Relaxed structures: P4/mmm NbRu(101) on Im-3m W(110)

3 cells of NbRu(101) on 6 of W(110), with [11-1] along [1-1-1]; the film is strained by +4.0% and −2.0% in the plane and −1.1% along its normal. The learned potential PET-MAD placed the film on the substrate, for up to three pairs of terminations. DFT then relaxed up to 6 Å on each side of the interface, with the rest of the substrate held and the rest of the film rigid, and the same atoms of each slab alone.

The interface (18 Nb, 18 Ru and 36 W atoms), relaxed in r2SCAN+rVV10:
72
Lattice="-5.4713 0 0 0 -7.7376 0 0 0 38.4" pbc="T T F"
W -4.559 -6.445 6.938
W -1.823 -6.445 6.938
W -5.47 -3.866 6.938
W -2.735 -3.866 6.938
W -3.647 -1.287 6.938
W -0.911 -1.287 6.938
W -5.47 -7.736 9.089
W -2.734 -7.736 9.089
W -3.646 -5.157 9.089
W -0.911 -5.157 9.089
W -4.558 -2.578 9.089
W -1.823 -2.578 9.089
W -4.559 -6.448 11.317
W -1.824 -6.448 11.317
W -2.736 -3.869 11.317
W 0 -3.869 11.317
W -3.647 -1.29 11.317
W -0.912 -1.29 11.317
W -3.648 -5.158 13.551
W -0.912 -5.158 13.555
W -4.557 -2.579 13.55
W -1.823 -2.578 13.552
W -2.739 0 13.55
W -0.002 -0.001 13.552
W -4.561 -6.453 15.788
W -1.821 -6.45 15.791
W -2.736 -3.863 15.788
W -0.004 -3.866 15.791
W -3.649 -1.289 15.806
W -0.913 -1.29 15.781
W -2.75 -7.733 18.036
W -3.649 -5.158 17.973
W -0.913 -5.158 17.993
W -4.548 -2.583 18.036
W -1.812 -2.577 18.039
W -0.015 -0.002 18.04
Ru -4.621 -6.327 20.107
Ru -2.677 -3.988 20.107
Nb -1.92 -6.507 20.332
Nb -5.379 -3.809 20.332
Nb -0.914 -1.289 20.274
Ru -3.65 -1.289 20.364
Nb -4.638 -7.642 22.338
Nb -2.66 -2.673 22.337
Nb -0.914 -5.157 22.474
Ru -3.649 -5.159 22.618
Ru -5.383 -2.483 22.696
Ru -1.914 -0.094 22.696
Nb -2.734 -6.435 24.703
Nb -4.561 -3.879 24.703
Nb -0.913 -1.289 24.736
Ru -5.46 -6.484 24.794
Ru -1.834 -3.831 24.793
Ru -3.648 -1.289 24.796
Ru -3.655 -5.162 26.968
Nb -0.919 -5.162 26.968
Nb -2.743 -2.583 26.968
Ru -0.007 -2.583 26.968
Nb -4.567 -0.003 26.968
Ru -1.831 -0.003 26.968
Nb -2.767 -6.469 29.197
Ru -0.032 -6.471 29.249
Nb -4.591 -3.89 29.197
Ru -1.855 -3.892 29.249
Ru -3.679 -1.313 29.249
Nb -0.944 -1.311 29.197
Ru -3.683 -5.177 31.254
Ru -0.035 -2.597 31.254
Ru -1.859 -0.018 31.254
Nb -0.942 -5.178 31.466
Nb -2.765 -2.599 31.466
Nb -4.589 -0.019 31.466

The strained slab of P4/mmm NbRu(101) alone (18 Nb and 18 Ru atoms), relaxed in r2SCAN+rVV10:
36
Lattice="-5.4713 0 0 0 -7.7376 0 0 0 25.6" pbc="T T F"
Nb -2.252 -6.12 7.11
Nb -4.075 -3.541 7.11
Nb -0.428 -0.961 7.11
Ru -4.997 -6.136 7.386
Ru -1.349 -3.557 7.386
Ru -3.173 -0.978 7.386
Nb -4.055 -7.399 9.414
Ru -1.326 -7.402 9.374
Ru -3.15 -4.823 9.374
Nb -0.407 -4.819 9.414
Ru -4.974 -2.243 9.374
Nb -2.231 -2.24 9.414
Ru -5.008 -6.132 11.515
Ru -1.36 -3.552 11.515
Ru -3.184 -0.973 11.515
Nb -2.274 -6.129 11.768
Nb -4.098 -3.55 11.768
Nb -0.45 -0.97 11.768
Ru -3.653 -5.162 13.908
Nb -0.917 -5.162 13.908
Nb -2.741 -2.583 13.908
Ru -0.005 -2.583 13.908
Nb -4.565 -0.004 13.908
Ru -1.829 -0.004 13.908
Nb -2.765 -6.47 16.138
Nb -4.589 -3.891 16.138
Nb -0.942 -1.311 16.138
Ru -0.03 -6.472 16.19
Ru -1.853 -3.893 16.19
Ru -3.677 -1.314 16.19
Ru -3.681 -5.177 18.194
Ru -0.033 -2.598 18.194
Ru -1.857 -0.019 18.194
Nb -0.94 -5.178 18.407
Nb -2.763 -2.599 18.407
Nb -4.587 -0.02 18.407
